Relaxed surfaces of Ti2MoFe6 (R-3m)

Miller indices refer to the conventional cell with roughly a = 4.8 Å, c = 35.3 Å. A slab's termination, or an adsorbate's site, needn't be the most stable one. Unless it was free, the lattice is the bulk crystal's, which may come from another functional.

A (11-26) slab (60 Fe, 10 Mo and 20 Ti atoms, net moment 130.1 μB), relaxed in r2SCAN with the first 33 atoms held:
90
Lattice="8.3475 0 0 2.7825 12.7492 0 0 0 25.6884" pbc="T T F"
Ti 6.956 4.956 10.874
Fe 2.096 2.263 11.093
Fe 6.27 2.275 11.064
Ti 5.565 12.275 11.26
Fe 2.783 6.373 11.453
Fe 8.348 12.747 11.453
Ti 8.348 0.471 11.646
Fe 3.469 10.482 11.812
Fe 7.643 10.47 11.841
Ti 6.956 7.789 12.031
Fe 4.155 1.814 12.194
Fe 4.174 8.194 12.196
Mo 9.739 8.638 12.377
Fe 4.869 5.917 12.568
Fe 9.043 5.917 12.568
Mo 8.348 3.197 12.759
Fe 5.565 3.64 12.94
Fe 5.584 10.021 12.942
Ti 2.783 4.045 13.105
Fe 2.096 1.364 13.295
Fe 6.27 1.352 13.324
Ti 9.739 11.364 13.49
Fe 6.956 5.462 13.683
Fe 4.174 11.836 13.683
Ti 6.956 12.309 13.877
Fe 7.643 9.571 14.043
Fe 3.469 9.559 14.072
Ti 2.783 6.879 14.262
Fe 8.329 0.903 14.425
Fe 8.348 7.283 14.427
Mo 5.565 7.727 14.608
Fe 4.869 5.006 14.799
Fe 9.043 5.006 14.799
Fe 3.068 12.183 7.369
Fe 8.088 12.234 7.416
Fe 4.081 9.953 7.73
Fe 4.153 3.618 7.77
Ti 6.871 9.53 7.779
Fe 9.187 7.748 7.998
Fe 4.821 7.734 8.095
Mo 9.725 10.4 8.215
Fe 5.578 11.837 8.381
Fe 5.564 5.39 8.474
Mo 8.335 5.075 8.613
Fe 6.252 3.114 8.786
Fe 2.076 3.268 8.811
Ti 2.874 5.824 8.797
Ti 6.973 0.455 9.139
Fe 1.364 0.923 9.132
Fe 6.963 7.257 9.151
Ti 4.115 1.407 9.38
Fe 3.511 11.388 9.609
Fe 7.604 11.396 9.556
Fe 8.332 2.737 9.941
Ti 2.815 8.681 9.873
Fe 8.341 9.056 9.973
Mo 5.559 9.548 10.19
Fe 4.894 6.816 10.32
Fe 9.067 6.822 10.317
Mo 4.202 4.095 10.563
Fe 9.751 10.921 10.736
Fe 1.412 4.546 10.75
Mo 4.187 2.264 14.948
Fe 9.753 9.114 15.134
Fe 1.39 2.748 15.16
Ti 6.92 3.148 15.276
Fe 6.259 0.442 15.531
Fe 2.096 0.434 15.575
Ti 5.54 10.426 15.676
Fe 2.807 4.546 15.946
Fe 8.342 10.932 15.944
Ti 2.785 11.356 16.037
Fe 3.482 8.636 16.314
Fe 7.652 8.613 16.375
Ti 6.938 5.935 16.451
Mo 9.741 6.796 16.568
Fe 4.173 6.382 16.725
Fe 6.923 12.739 16.714
Mo 8.294 1.457 17.007
Fe 4.927 4.019 17.013
Fe 9.05 4.13 17.061
Fe 5.601 1.777 17.444
Ti 2.818 2.247 17.391
Fe 5.618 8.271 17.442
Ti 9.62 9.403 17.737
Fe 9.328 12.191 17.789
Fe 4.626 12.45 17.814
Fe 4.051 10.158 18.002
Fe 7.039 3.557 18.076
Ti 6.819 10.681 18.148
